Relaxed structures from a DFT study of Ir on Pt's site in free-standing monolayer 1T-PtSe2

They can include metastable forms and reference structures, such as a clean host or a free molecule. Learned potentials proposed many of the starting structures, and made any amorphous part.

A slab (IrPt24Se50, charge +2, net moment 1 μB), relaxed in r2SCAN+rVV10:
75
Lattice="18.4222 0 0 -9.2111 15.9541 0 0 0 19" pbc="T T F"
Se 16.611 1.198 8.025
Se 0.011 4.308 8.125
Se 14.712 4.323 8.108
Se -5.598 13.841 8.148
Se -1.848 13.839 8.145
Se 1.689 1.025 8.22
Se 5.479 1.037 8.194
Se 9.251 1.036 8.191
Se 13.016 1.039 8.189
Se 3.658 4.219 8.192
Se 7.352 4.205 8.198
Se 11.054 4.231 8.172
Se 5.522 7.42 8.176
Se 9.201 7.422 8.176
Se -1.844 7.484 8.163
Se 1.848 7.463 8.173
Se 12.879 7.469 8.169
Se 3.695 10.646 8.198
Se 7.361 10.613 8.201
Se 11.03 10.648 8.181
Se -3.701 10.657 8.159
Se 0.001 10.657 8.165
Se 1.89 13.826 8.168
Se 5.595 13.797 8.198
Se 9.093 13.815 8.182
Pt -1.852 3.263 9.41
Pt 3.582 0.003 9.496
Pt 7.364 0.003 9.495
Pt 11.136 0.002 9.496
Pt 14.928 0.003 9.498
Ir 18.134 0.004 9.502
Pt 1.781 3.176 9.498
Pt 5.496 3.16 9.532
Pt 9.219 3.167 9.514
Pt 12.93 3.195 9.469
Pt -3.69 6.42 9.483
Pt -0.001 6.413 9.488
Pt 3.674 6.365 9.5
Pt 7.362 6.351 9.504
Pt 11.051 6.37 9.494
Pt 5.519 9.54 9.517
Pt 9.209 9.547 9.511
Pt -5.54 9.596 9.498
Pt -1.852 9.609 9.491
Pt 1.838 9.589 9.502
Pt -3.72 12.8 9.46
Pt 0.004 12.792 9.478
Pt 3.716 12.763 9.528
Pt 10.987 12.785 9.498
Pt 7.354 12.696 9.591
Se -0.112 2.147 10.819
Se 3.618 2.119 10.845
Se 7.365 2.119 10.845
Se 11.103 2.131 10.825
Se 14.809 2.16 10.8
Se -1.849 5.347 10.799
Se 1.822 5.314 10.817
Se 5.512 5.302 10.836
Se 9.214 5.301 10.829
Se 12.906 5.312 10.8
Se -3.692 8.541 10.821
Se -0.014 8.539 10.822
Se 3.664 8.492 10.83
Se 7.364 8.475 10.836
Se 11.056 8.496 10.824
Se -5.557 11.743 10.804
Se 1.836 11.729 10.824
Se -1.865 11.757 10.795
Se -7.52 14.938 10.774
Se -3.732 14.924 10.797
Se 0.038 14.924 10.8
Se 3.803 14.92 10.806
Se 5.495 11.636 10.892
Se 9.218 11.651 10.876
Se 7.396 14.762 10.975

A slab (IrPt24Se50, charge +2, net moment 3 μB), relaxed in r2SCAN+rVV10:
75
Lattice="18.4222 0 0 -9.2111 15.9541 0 0 0 19" pbc="T T F"
Se 12.926 1.055 8.14
Se 16.575 1.085 8.103
Se 0.005 4.274 8.143
Se 14.747 4.257 8.125
Se -1.835 7.454 8.134
Se 1.852 7.455 8.146
Se -3.688 10.641 8.137
Se 0.005 10.643 8.139
Se -1.848 13.83 8.136
Se 1.861 13.822 8.145
Se 1.766 1.053 8.211
Se 5.498 1.057 8.161
Se 9.221 1.056 8.152
Se 3.672 4.248 8.164
Se 7.368 4.239 8.166
Se 11.066 4.245 8.154
Se 5.546 7.445 8.155
Se 9.227 7.442 8.162
Se 12.906 7.446 8.153
Se 3.703 10.646 8.157
Se 7.39 10.642 8.164
Se 11.054 10.643 8.154
Se -5.554 13.837 8.155
Se 5.551 13.822 8.164
Se 9.19 13.849 8.174
Pt 3.644 0 9.5
Pt 7.356 0.003 9.468
Pt 11.079 0 9.468
Ir 18.272 0.002 9.522
Pt -1.83 3.195 9.459
Pt 1.815 3.203 9.502
Pt 5.507 3.183 9.492
Pt 9.217 3.182 9.485
Pt 12.92 3.18 9.461
Pt -3.671 6.37 9.462
Pt 0.006 6.4 9.473
Pt 3.689 6.385 9.475
Pt 7.379 6.372 9.489
Pt 11.067 6.372 9.487
Pt -5.529 9.576 9.473
Pt -1.844 9.581 9.464
Pt 1.846 9.582 9.471
Pt 5.54 9.575 9.486
Pt 9.219 9.571 9.491
Pt -3.699 12.771 9.463
Pt -0.003 12.771 9.464
Pt 3.692 12.762 9.495
Pt 7.365 12.754 9.523
Pt 11.029 12.77 9.493
Pt 5.55 15.947 9.487
Se -0.016 2.12 10.839
Se 3.653 2.128 10.825
Se 7.359 2.124 10.809
Se 11.075 2.126 10.803
Se 14.764 2.123 10.806
Se -1.824 5.319 10.798
Se 1.841 5.341 10.813
Se 5.52 5.318 10.813
Se 9.218 5.308 10.817
Se 12.915 5.297 10.8
Se -3.683 8.502 10.793
Se -0.004 8.525 10.796
Se 3.684 8.512 10.8
Se 7.371 8.501 10.82
Se 11.056 8.503 10.814
Se -5.536 11.707 10.804
Se -1.853 11.711 10.787
Se 1.83 11.707 10.8
Se 5.512 11.684 10.837
Se 9.205 11.688 10.837
Se -7.445 14.909 10.803
Se -3.703 14.894 10.801
Se 0.002 14.903 10.786
Se 3.696 14.891 10.812
Se 7.341 14.856 10.897

A slab (IrPt24Se50, charge +1, net moment 2 μB), relaxed in r2SCAN+rVV10:
75
Lattice="18.4222 0 0 -9.2111 15.9541 0 0 0 19" pbc="T T F"
Se 16.538 1.087 8.104
Se 1.791 1.075 8.231
Se 5.521 1.06 8.226
Se 9.216 1.052 8.233
Se 12.896 1.061 8.198
Se 3.684 4.247 8.225
Se 7.373 4.245 8.226
Se 0.009 4.254 8.207
Se 11.055 4.253 8.219
Se 14.741 4.254 8.199
Se -1.834 7.44 8.219
Se 1.841 7.441 8.223
Se 5.533 7.441 8.216
Se 9.221 7.446 8.226
Se 12.908 7.446 8.232
Se -3.689 10.638 8.218
Se -0.004 10.638 8.217
Se 3.687 10.638 8.223
Se 7.374 10.64 8.225
Se 11.053 10.642 8.227
Se -5.553 13.842 8.211
Se -1.847 13.829 8.218
Se 1.849 13.821 8.219
Se 5.53 13.818 8.206
Se 9.175 13.865 8.232
Pt 3.651 0.015 9.537
Ir 18.277 0.084 9.495
Pt -1.834 3.179 9.512
Pt 9.217 3.185 9.549
Pt 12.906 3.184 9.524
Pt -3.67 6.364 9.544
Pt 3.69 6.379 9.544
Pt 7.375 6.377 9.544
Pt 11.061 6.379 9.55
Pt -1.845 9.574 9.543
Pt 1.842 9.572 9.54
Pt 5.53 9.568 9.543
Pt -3.703 12.773 9.531
Pt -0.003 12.763 9.543
Pt 11.023 12.784 9.537
Pt 1.864 15.949 9.544
Pt 5.54 15.951 9.511
Pt 1.835 3.194 9.561
Pt 5.527 3.187 9.552
Pt 0.008 6.377 9.553
Pt -5.527 9.577 9.552
Pt 9.214 9.574 9.552
Pt 3.691 12.758 9.552
Pt 7.361 12.767 9.56
Pt -1.847 15.951 9.552
Se -7.452 14.939 10.817
Se 0.005 2.133 10.896
Se 3.68 2.13 10.876
Se 7.372 2.127 10.875
Se 11.075 2.126 10.867
Se 14.759 2.114 10.854
Se -1.826 5.296 10.868
Se 1.854 5.328 10.883
Se 5.531 5.319 10.87
Se 9.217 5.314 10.871
Se 12.907 5.299 10.867
Se -3.682 8.498 10.868
Se -0.002 8.51 10.868
Se 3.686 8.507 10.864
Se 7.37 8.504 10.87
Se 11.054 8.506 10.875
Se -5.546 11.716 10.857
Se -1.858 11.708 10.859
Se 1.839 11.699 10.868
Se 5.523 11.684 10.882
Se 9.206 11.702 10.876
Se -3.709 14.898 10.857
Se 0.01 14.892 10.868
Se 3.711 14.886 10.867
Se 7.366 14.883 10.895

A slab (IrPt24Se50, charge +1), relaxed in r2SCAN+rVV10:
75
Lattice="18.4222 0 0 -9.2111 15.9541 0 0 0 19" pbc="T T F"
Se 16.625 1.197 8.041
Se 0.006 4.301 8.138
Se 14.712 4.317 8.121
Se 1.722 1.024 8.225
Se 5.497 1.042 8.197
Se 9.253 1.039 8.198
Se 13.016 1.042 8.197
Se 3.661 4.225 8.189
Se 7.362 4.215 8.194
Se 11.063 4.232 8.178
Se 5.516 7.416 8.182
Se 9.2 7.422 8.18
Se -1.851 7.484 8.169
Se 1.839 7.46 8.181
Se 12.877 7.469 8.171
Se 3.693 10.643 8.197
Se 7.351 10.609 8.198
Se 11.025 10.646 8.186
Se -3.702 10.657 8.171
Se 0.002 10.656 8.176
Se -5.58 13.833 8.17
Se -1.844 13.834 8.17
Se 1.889 13.828 8.174
Se 5.596 13.807 8.189
Se 9.107 13.812 8.182
Pt -1.856 3.256 9.429
Pt 3.609 0 9.501
Pt 7.371 0 9.502
Pt 11.135 0 9.502
Pt 14.926 0 9.502
Ir 18.172 0.001 9.497
Pt 1.787 3.175 9.496
Pt 5.504 3.169 9.518
Pt 9.224 3.171 9.512
Pt 12.932 3.19 9.483
Pt 7.36 6.35 9.506
Pt -3.697 6.419 9.487
Pt -0.011 6.409 9.493
Pt 3.666 6.361 9.505
Pt 11.052 6.37 9.497
Pt 5.515 9.536 9.516
Pt 9.2 9.545 9.509
Pt -1.851 9.604 9.498
Pt 1.841 9.585 9.506
Pt 12.877 9.592 9.499
Pt -3.708 12.785 9.486
Pt 0.013 12.783 9.492
Pt 3.722 12.764 9.52
Pt 10.999 12.778 9.506
Pt 7.357 12.699 9.572
Se -0.106 2.141 10.816
Se 3.63 2.121 10.833
Se 7.367 2.12 10.834
Se 11.1 2.126 10.83
Se 14.806 2.148 10.813
Se -1.86 5.345 10.804
Se 1.813 5.307 10.817
Se 5.509 5.297 10.833
Se 9.213 5.298 10.828
Se 12.903 5.311 10.806
Se -3.695 8.538 10.821
Se -0.011 8.532 10.823
Se 3.666 8.486 10.832
Se 7.36 8.47 10.834
Se 11.05 8.494 10.822
Se -5.55 11.729 10.814
Se -1.849 11.739 10.81
Se 1.853 11.722 10.825
Se -7.491 14.93 10.777
Se -3.715 14.912 10.808
Se 0.043 14.915 10.806
Se 3.805 14.912 10.806
Se 5.503 11.638 10.881
Se 9.217 11.652 10.863
Se 7.417 14.758 10.959

A slab (IrPt24Se50, net moment 1 μB), relaxed in r2SCAN+rVV10:
75
Lattice="18.4222 0 0 -9.2111 15.9541 0 0 0 19" pbc="T T F"
Se 16.605 1.119 8.124
Se 14.724 4.286 8.149
Se 1.798 1.039 8.207
Se 5.528 1.06 8.181
Se 9.235 1.057 8.184
Se 12.94 1.064 8.176
Se 3.685 4.242 8.18
Se 7.372 4.24 8.186
Se 11.057 4.25 8.177
Se 0.005 4.267 8.166
Se 1.845 7.446 8.174
Se 5.529 7.43 8.177
Se 9.209 7.436 8.181
Se -1.844 7.458 8.169
Se 12.887 7.456 8.172
Se -3.69 10.643 8.169
Se 0.004 10.644 8.168
Se 3.692 10.637 8.181
Se 7.362 10.619 8.183
Se 11.045 10.637 8.178
Se -5.543 13.831 8.174
Se -1.837 13.832 8.167
Se 1.867 13.829 8.169
Se 5.553 13.822 8.183
Se 9.169 13.822 8.188
Pt 3.669 0 9.5
Pt 7.377 0 9.498
Pt 11.096 0 9.498
Pt 14.795 0 9.499
Ir 18.324 -0.001 9.5
Pt -1.85 3.218 9.47
Pt 1.825 3.181 9.499
Pt 5.523 3.182 9.51
Pt 9.221 3.184 9.507
Pt 12.912 3.193 9.49
Pt -3.688 6.399 9.492
Pt -0.002 6.389 9.495
Pt 3.68 6.372 9.501
Pt 7.369 6.369 9.506
Pt 11.055 6.379 9.502
Pt -5.531 9.582 9.498
Pt -1.842 9.585 9.492
Pt 1.844 9.575 9.496
Pt 5.523 9.555 9.506
Pt 9.209 9.565 9.504
Pt 7.361 12.737 9.529
Pt -3.688 12.772 9.489
Pt 0.01 12.77 9.49
Pt 3.701 12.761 9.507
Pt 11.036 12.772 9.501
Se -0.044 2.132 10.812
Se 3.668 2.123 10.826
Se 7.374 2.122 10.83
Se 11.078 2.125 10.827
Se 14.764 2.132 10.815
Se -1.849 5.335 10.816
Se 1.833 5.317 10.821
Se 5.521 5.31 10.83
Se 9.216 5.31 10.83
Se 12.903 5.317 10.817
Se -3.682 8.524 10.822
Se -0.002 8.519 10.817
Se 3.676 8.498 10.826
Se 7.367 8.496 10.829
Se 11.056 8.507 10.824
Se -5.525 11.711 10.819
Se -1.838 11.714 10.812
Se 1.846 11.704 10.82
Se 5.512 11.669 10.849
Se 9.216 11.687 10.834
Se -7.412 14.913 10.792
Se -3.682 14.894 10.817
Se 0.025 14.897 10.813
Se 3.728 14.89 10.821
Se 7.393 14.835 10.876

A slab (IrPt24Se50, charge +1, net moment 2 μB), relaxed in HSE06:
75
Lattice="18.4601 0 0 -9.23 15.9869 0 0 0 19" pbc="T T F"
Se 16.56 1.098 8.11
Se 12.924 1.063 8.234
Se 0.007 4.269 8.245
Se 14.771 4.264 8.233
Se 5.539 13.847 8.247
Se 1.791 1.084 8.269
Se 5.529 1.062 8.273
Se 9.234 1.054 8.275
Se 3.686 4.261 8.27
Se 7.383 4.256 8.267
Se 11.075 4.264 8.256
Se -1.84 7.461 8.267
Se 1.84 7.463 8.273
Se 5.539 7.461 8.262
Se 9.236 7.464 8.267
Se 12.935 7.463 8.276
Se -3.698 10.662 8.269
Se -0.007 10.662 8.271
Se 3.688 10.663 8.274
Se 7.384 10.664 8.27
Se 11.075 10.666 8.273
Se -5.569 13.873 8.257
Se -1.853 13.858 8.268
Se 1.849 13.85 8.267
Se 9.187 13.892 8.269
Pt 14.783 0.001 9.523
Ir 18.294 0.093 9.478
Pt -1.839 3.186 9.522
Pt 12.929 3.194 9.538
Pt 3.648 0.019 9.557
Pt 7.377 0 9.575
Pt 1.836 3.204 9.579
Pt 5.535 3.197 9.572
Pt 9.233 3.194 9.566
Pt -3.68 6.378 9.565
Pt 0.004 6.393 9.576
Pt 3.694 6.397 9.569
Pt 7.387 6.393 9.564
Pt 11.08 6.394 9.567
Pt -5.541 9.598 9.576
Pt -1.851 9.595 9.572
Pt 1.843 9.595 9.573
Pt 5.538 9.59 9.569
Pt 9.23 9.595 9.573
Pt -3.715 12.803 9.558
Pt -0.005 12.793 9.572
Pt 3.696 12.787 9.577
Pt 7.374 12.793 9.581
Pt 11.038 12.817 9.557
Pt 1.867 15.985 9.565
Se 14.788 2.121 10.842
Se -7.491 14.982 10.81
Se 0.001 2.137 10.888
Se 3.682 2.138 10.874
Se 7.385 2.136 10.873
Se 11.096 2.135 10.861
Se -1.83 5.299 10.866
Se 1.854 5.339 10.884
Se 5.541 5.332 10.869
Se 9.233 5.327 10.866
Se 12.929 5.31 10.861
Se -3.693 8.514 10.871
Se -0.005 8.527 10.876
Se 3.693 8.526 10.871
Se 7.383 8.522 10.87
Se 11.073 8.523 10.874
Se -5.567 11.745 10.858
Se -1.866 11.736 10.866
Se 1.843 11.728 10.876
Se 5.533 11.712 10.884
Se 9.22 11.728 10.875
Se -3.725 14.936 10.857
Se 0.011 14.929 10.87
Se 3.726 14.924 10.866
Se 7.381 14.916 10.89

A slab (IrPt24Se50, charge +1), relaxed in HSE06:
75
Lattice="18.4601 0 0 -9.23 15.9869 0 0 0 19" pbc="T T F"
Se 16.667 1.209 8.042
Se 14.74 4.33 8.135
Se 1.706 1.025 8.246
Se 5.501 1.04 8.218
Se 9.277 1.036 8.218
Se 13.061 1.039 8.216
Se 3.66 4.232 8.208
Se 7.374 4.221 8.211
Se 11.087 4.239 8.193
Se 0.005 4.316 8.155
Se 5.524 7.432 8.202
Se 9.216 7.437 8.196
Se -1.857 7.503 8.191
Se 1.84 7.479 8.203
Se 12.901 7.487 8.189
Se 7.363 10.633 8.224
Se -3.712 10.68 8.195
Se 0 10.679 8.202
Se 3.697 10.666 8.223
Se 11.044 10.669 8.208
Se 5.611 13.832 8.217
Se 9.115 13.836 8.205
Se -5.599 13.861 8.193
Se -1.849 13.861 8.193
Se 1.894 13.855 8.199
Pt -1.86 3.268 9.419
Pt 3.605 0 9.5
Pt 7.384 0 9.5
Pt 11.163 0 9.5
Pt 14.972 0 9.5
Ir 18.186 0 9.499
Pt 1.785 3.183 9.495
Pt 5.51 3.174 9.513
Pt 9.242 3.176 9.506
Pt 12.959 3.197 9.477
Pt -3.707 6.433 9.483
Pt -0.013 6.425 9.492
Pt 3.67 6.375 9.502
Pt 7.372 6.362 9.501
Pt 11.072 6.382 9.49
Pt -1.858 9.625 9.5
Pt 1.843 9.605 9.511
Pt 5.524 9.554 9.518
Pt 9.217 9.562 9.509
Pt 12.9 9.612 9.499
Pt -3.72 12.813 9.487
Pt 0.012 12.811 9.494
Pt 3.729 12.79 9.524
Pt 11.015 12.803 9.505
Pt 7.371 12.72 9.581
Se 3.631 2.126 10.808
Se 7.38 2.126 10.807
Se 11.124 2.132 10.802
Se -0.116 2.151 10.794
Se 14.841 2.155 10.783
Se 1.814 5.318 10.793
Se 5.518 5.307 10.805
Se 9.23 5.307 10.798
Se 12.927 5.321 10.777
Se -1.867 5.354 10.776
Se -0.014 8.55 10.804
Se 3.671 8.5 10.812
Se 7.373 8.483 10.81
Se 11.07 8.508 10.798
Se -3.706 8.555 10.799
Se 1.857 11.748 10.807
Se 9.236 11.671 10.845
Se -5.57 11.755 10.792
Se -1.856 11.766 10.79
Se -3.729 14.947 10.782
Se 3.831 14.948 10.784
Se -7.525 14.962 10.754
Se 0.047 14.951 10.782
Se 5.511 11.658 10.865
Se 7.439 14.778 10.958

A slab (IrPt24Se50, charge +1, net moment 2 μB), relaxed in HSE06:
75
Lattice="18.4601 0 0 -9.23 15.9869 0 0 0 19" pbc="T T F"
Se 16.545 1.116 8.118
Se 1.838 1.085 8.229
Se 5.557 1.072 8.232
Se 12.897 1.084 8.229
Se -0.015 4.282 8.224
Se 3.689 4.283 8.245
Se 7.374 4.272 8.246
Se 11.054 4.277 8.239
Se 14.738 4.293 8.226
Se 9.219 7.464 8.248
Se 11.084 10.633 8.235
Se -5.531 13.847 8.213
Se 9.211 13.832 8.22
Se 5.53 13.863 8.237
Se 9.228 1.062 8.261
Se -1.847 7.469 8.269
Se 1.836 7.471 8.274
Se 5.521 7.474 8.268
Se 12.924 7.47 8.265
Se -3.685 10.655 8.262
Se 0 10.664 8.276
Se 3.686 10.672 8.28
Se 7.373 10.653 8.253
Se -1.838 13.854 8.26
Se 1.85 13.858 8.271
Ir 18.369 0.03 9.284
Pt 3.684 0.005 9.494
Pt 14.754 0.028 9.512
Pt 1.831 3.206 9.519
Pt 5.532 3.202 9.543
Pt 9.218 3.204 9.549
Pt 12.899 3.216 9.533
Pt 16.583 3.213 9.504
Pt 9.228 9.59 9.549
Pt -3.696 12.795 9.547
Pt 7.379 12.793 9.537
Pt 11.072 12.783 9.502
Pt 7.383 0.003 9.56
Pt 11.079 0.01 9.564
Pt -0.008 6.395 9.569
Pt 3.684 6.4 9.569
Pt 7.374 6.4 9.554
Pt 11.065 6.403 9.551
Pt 14.762 6.399 9.565
Pt -5.536 9.594 9.566
Pt -1.847 9.597 9.577
Pt 1.843 9.599 9.58
Pt 5.535 9.6 9.574
Pt 0 12.796 9.575
Pt 3.697 12.804 9.579
Se -7.471 14.964 10.721
Se -0.038 2.088 10.764
Se 3.673 2.126 10.821
Se 14.75 2.151 10.826
Se -5.557 11.743 10.841
Se 9.234 11.732 10.833
Se -3.722 14.936 10.834
Se 7.406 14.968 10.782
Se 7.372 2.139 10.855
Se 11.069 2.148 10.854
Se -1.853 5.316 10.86
Se 1.836 5.314 10.861
Se 5.532 5.326 10.86
Se 9.22 5.335 10.851
Se 12.908 5.332 10.854
Se -3.695 8.529 10.878
Se -0.004 8.524 10.881
Se 3.69 8.529 10.88
Se 7.385 8.53 10.864
Se 11.068 8.531 10.86
Se -1.861 11.738 10.872
Se 1.849 11.736 10.882
Se 5.549 11.74 10.875
Se 0 14.933 10.872
Se 3.709 14.944 10.866

A slab (IrPt24Se50, charge +1), relaxed in HSE06:
75
Lattice="18.4601 0 0 -9.23 15.9869 0 0 0 19" pbc="T T F"
Se 16.545 1.107 8.112
Se 12.906 1.072 8.241
Se -0.001 4.266 8.248
Se 14.753 4.275 8.241
Se 5.536 13.854 8.248
Se 1.821 1.084 8.252
Se 5.546 1.064 8.272
Se 9.23 1.055 8.286
Se 3.69 4.265 8.274
Se 7.381 4.261 8.271
Se 11.063 4.27 8.261
Se -1.842 7.46 8.28
Se 1.838 7.461 8.286
Se 5.532 7.464 8.276
Se 9.23 7.464 8.271
Se 12.931 7.466 8.285
Se -3.692 10.658 8.281
Se -0.004 10.66 8.284
Se 3.688 10.665 8.286
Se 7.382 10.659 8.273
Se 11.082 10.651 8.272
Se -5.554 13.864 8.253
Se -1.846 13.855 8.281
Se 1.849 13.852 8.28
Se 9.202 13.867 8.252
Ir 18.324 0.078 9.384
Pt 3.663 0.015 9.544
Pt 14.765 0.013 9.524
Pt 12.913 3.203 9.546
Pt 16.601 3.195 9.523
Pt 11.049 12.806 9.545
Pt 11.089 0.001 9.578
Pt 1.838 3.197 9.568
Pt 5.537 3.196 9.576
Pt 9.226 3.197 9.573
Pt -3.687 6.384 9.578
Pt 0 6.387 9.587
Pt 3.691 6.394 9.581
Pt 7.382 6.396 9.572
Pt 11.074 6.398 9.573
Pt -5.538 9.596 9.588
Pt -1.848 9.593 9.587
Pt 1.844 9.593 9.586
Pt 5.538 9.593 9.581
Pt 9.23 9.593 9.576
Pt -3.708 12.799 9.567
Pt -0.002 12.791 9.586
Pt 3.699 12.793 9.586
Pt 7.381 12.797 9.568
Pt -1.849 15.985 9.588
Se -0.017 2.115 10.841
Se 14.768 2.132 10.843
Se 7.391 14.944 10.842
Se -7.493 14.984 10.784
Se 3.682 2.132 10.868
Se 7.381 2.136 10.883
Se 11.084 2.139 10.871
Se -1.838 5.304 10.878
Se 1.848 5.325 10.888
Se 5.539 5.329 10.879
Se 9.228 5.33 10.872
Se 12.92 5.318 10.871
Se -3.691 8.517 10.888
Se -0.002 8.522 10.888
Se 3.693 8.526 10.884
Se 7.384 8.525 10.879
Se 11.071 8.526 10.883
Se -5.566 11.746 10.863
Se -1.863 11.734 10.881
Se 1.849 11.728 10.888
Se 5.543 11.724 10.888
Se 9.225 11.732 10.868
Se -3.725 14.934 10.863
Se 0.009 14.925 10.888
Se 3.719 14.928 10.878

A slab (IrPt24Se50, charge -1), relaxed in r2SCAN+rVV10:
75
Lattice="18.4222 0 0 -9.2111 15.9541 0 0 0 19" pbc="T T F"
Se 1.839 1.062 8.19
Se 5.539 1.072 8.175
Se 9.211 1.073 8.177
Se 12.884 1.072 8.175
Se 16.584 1.062 8.191
Se 0 4.247 8.178
Se 3.698 4.26 8.175
Se 7.373 4.257 8.189
Se 11.049 4.257 8.189
Se 14.725 4.26 8.175
Se -1.847 7.441 8.167
Se 1.848 7.441 8.167
Se 5.535 7.44 8.177
Se 9.211 7.44 8.189
Se 12.887 7.44 8.177
Se -3.69 10.634 8.167
Se 0 10.636 8.159
Se 3.691 10.634 8.167
Se 7.371 10.622 8.175
Se 11.052 10.622 8.175
Se -5.532 13.83 8.177
Se -1.843 13.833 8.167
Se 1.843 13.833 8.167
Se 5.533 13.831 8.177
Se 9.211 13.832 8.19
Ir 0 0.001 9.495
Pt 3.685 0 9.499
Pt 7.372 0 9.5
Pt 11.051 0 9.5
Pt 14.738 0 9.499
Pt -1.842 3.191 9.499
Pt 1.843 3.191 9.499
Pt 5.526 3.19 9.508
Pt 9.211 3.191 9.513
Pt 12.897 3.19 9.508
Pt -3.685 6.383 9.5
Pt 0 6.38 9.492
Pt 3.686 6.383 9.5
Pt 7.369 6.381 9.513
Pt 11.053 6.381 9.513
Pt -5.525 9.57 9.5
Pt -1.842 9.572 9.487
Pt 1.842 9.572 9.487
Pt 5.526 9.57 9.5
Pt 9.211 9.574 9.508
Pt -7.369 12.763 9.498
Pt -3.686 12.764 9.491
Pt 0 12.763 9.487
Pt 3.686 12.764 9.491
Pt 7.369 12.763 9.498
Se 0 2.119 10.804
Se 3.678 2.123 10.821
Se 7.368 2.121 10.833
Se 11.055 2.121 10.832
Se 14.744 2.123 10.821
Se -1.84 5.332 10.824
Se 1.84 5.332 10.824
Se 5.521 5.32 10.833
Se 9.211 5.318 10.841
Se 12.902 5.32 10.833
Se -3.676 8.513 10.823
Se 0 8.513 10.811
Se 3.677 8.514 10.823
Se 7.364 8.513 10.832
Se 11.058 8.513 10.833
Se -5.514 11.695 10.824
Se -1.838 11.697 10.811
Se 1.839 11.697 10.811
Se 5.514 11.695 10.824
Se 9.211 11.708 10.82
Se -7.376 14.895 10.804
Se -3.674 14.882 10.824
Se 0 14.881 10.823
Se 3.674 14.882 10.824
Se 7.376 14.895 10.804

A slab (IrPt24Se50, charge -2, net moment 1 μB), relaxed in r2SCAN+rVV10:
75
Lattice="18.4222 0 0 -9.2111 15.9541 0 0 0 19" pbc="T T F"
Se -1.826 7.45 8.146
Se 1.846 13.811 8.146
Se 1.837 1.059 8.193
Se 5.537 1.074 8.18
Se 9.211 1.072 8.188
Se 12.885 1.075 8.184
Se 16.585 1.061 8.196
Se -0.003 4.244 8.177
Se 3.7 4.255 8.174
Se 7.373 4.258 8.204
Se 11.05 4.256 8.204
Se 14.723 4.258 8.185
Se 1.839 7.446 8.157
Se 5.523 7.448 8.162
Se 9.21 7.44 8.204
Se 12.889 7.442 8.188
Se -3.693 10.636 8.161
Se 0.005 10.634 8.151
Se 3.682 10.639 8.157
Se 7.376 10.623 8.174
Se 11.05 10.622 8.179
Se -5.535 13.832 8.179
Se -1.847 13.835 8.161
Se 5.534 13.835 8.177
Se 9.212 13.834 8.193
Ir 0 0 9.502
Pt 3.685 0 9.503
Pt 7.372 -0.002 9.505
Pt 14.737 0 9.504
Pt -1.843 3.191 9.505
Pt 1.842 3.192 9.499
Pt 5.524 3.192 9.515
Pt 9.212 3.187 9.523
Pt 12.897 3.19 9.518
Pt -3.68 6.388 9.505
Pt -0.005 6.379 9.487
Pt 3.693 6.382 9.495
Pt 7.357 6.389 9.522
Pt 11.057 6.383 9.523
Pt -5.524 9.571 9.505
Pt -1.85 9.565 9.481
Pt 1.843 9.572 9.48
Pt 5.531 9.565 9.495
Pt 9.209 9.575 9.515
Pt -7.369 12.763 9.502
Pt -3.685 12.764 9.489
Pt 0.003 12.774 9.481
Pt 3.684 12.769 9.486
Pt 7.368 12.763 9.499
Pt 1.839 15.948 9.505
Se 0.002 2.12 10.81
Se 3.675 2.124 10.825
Se 7.367 2.123 10.844
Se 14.746 2.123 10.829
Se -1.836 5.331 10.829
Se 1.84 5.333 10.82
Se 5.522 5.315 10.846
Se -3.681 8.514 10.83
Se -0.002 8.512 10.798
Se 3.68 8.512 10.81
Se 7.37 8.515 10.846
Se 11.056 8.513 10.844
Se -5.511 11.699 10.827
Se -1.836 11.696 10.801
Se 1.838 11.701 10.798
Se 5.512 11.695 10.819
Se 9.209 11.711 10.824
Se -7.375 14.894 10.81
Se -3.676 14.878 10.827
Se -0.002 14.885 10.83
Se 3.676 14.879 10.828
Se 7.376 14.892 10.809
Se 11.056 2.147 10.854
Se 9.227 5.309 10.854
Se 12.88 5.306 10.854

A slab (IrPt24Se50, net moment 1 μB), relaxed in HSE06:
75
Lattice="18.4601 0 0 -9.23 15.9869 0 0 0 19" pbc="T T F"
Se 16.642 1.131 8.131
Se 1.796 1.043 8.231
Se 5.539 1.059 8.205
Se 9.259 1.056 8.206
Se 12.978 1.062 8.197
Se 3.69 4.25 8.203
Se 7.386 4.246 8.206
Se 0.006 4.28 8.184
Se 11.081 4.257 8.194
Se 14.754 4.297 8.165
Se 5.538 7.446 8.198
Se -1.848 7.477 8.19
Se 1.849 7.465 8.197
Se 9.226 7.451 8.198
Se 12.913 7.473 8.19
Se 7.376 10.642 8.207
Se -3.698 10.667 8.192
Se 0.004 10.667 8.193
Se 3.699 10.66 8.207
Se 11.066 10.659 8.199
Se 5.568 13.848 8.211
Se 9.181 13.846 8.21
Se -5.558 13.86 8.197
Se -1.84 13.86 8.192
Se 1.873 13.856 8.195
Pt 3.67 0 9.5
Pt 7.394 0 9.5
Pt 11.122 0 9.499
Pt 14.833 0 9.5
Ir 18.348 0.001 9.498
Pt -1.852 3.228 9.463
Pt 1.826 3.189 9.5
Pt 5.533 3.187 9.509
Pt 9.241 3.189 9.504
Pt 12.94 3.2 9.486
Pt -3.696 6.413 9.489
Pt -0.003 6.405 9.494
Pt 3.687 6.385 9.5
Pt 7.383 6.381 9.503
Pt 11.078 6.392 9.496
Pt -5.543 9.602 9.497
Pt -1.847 9.606 9.494
Pt 1.847 9.595 9.5
Pt 5.534 9.573 9.508
Pt 9.228 9.582 9.503
Pt -3.698 12.8 9.49
Pt 0.01 12.797 9.493
Pt 3.71 12.787 9.512
Pt 7.378 12.759 9.536
Pt 11.055 12.798 9.5
Se -0.049 2.141 10.79
Se 3.672 2.127 10.803
Se 7.39 2.127 10.807
Se 11.103 2.131 10.802
Se 14.797 2.139 10.788
Se -1.854 5.346 10.79
Se 1.835 5.329 10.798
Se 5.532 5.321 10.806
Se 9.235 5.32 10.803
Se 12.929 5.327 10.789
Se -3.692 8.541 10.798
Se -0.004 8.536 10.797
Se 3.683 8.514 10.806
Se 7.382 8.51 10.806
Se 11.079 8.522 10.799
Se -5.54 11.736 10.796
Se -1.844 11.74 10.792
Se 1.851 11.73 10.802
Se 5.523 11.689 10.832
Se 9.236 11.706 10.814
Se -7.435 14.944 10.769
Se -3.692 14.928 10.795
Se 0.029 14.93 10.792
Se 3.747 14.924 10.801
Se 7.411 14.857 10.869
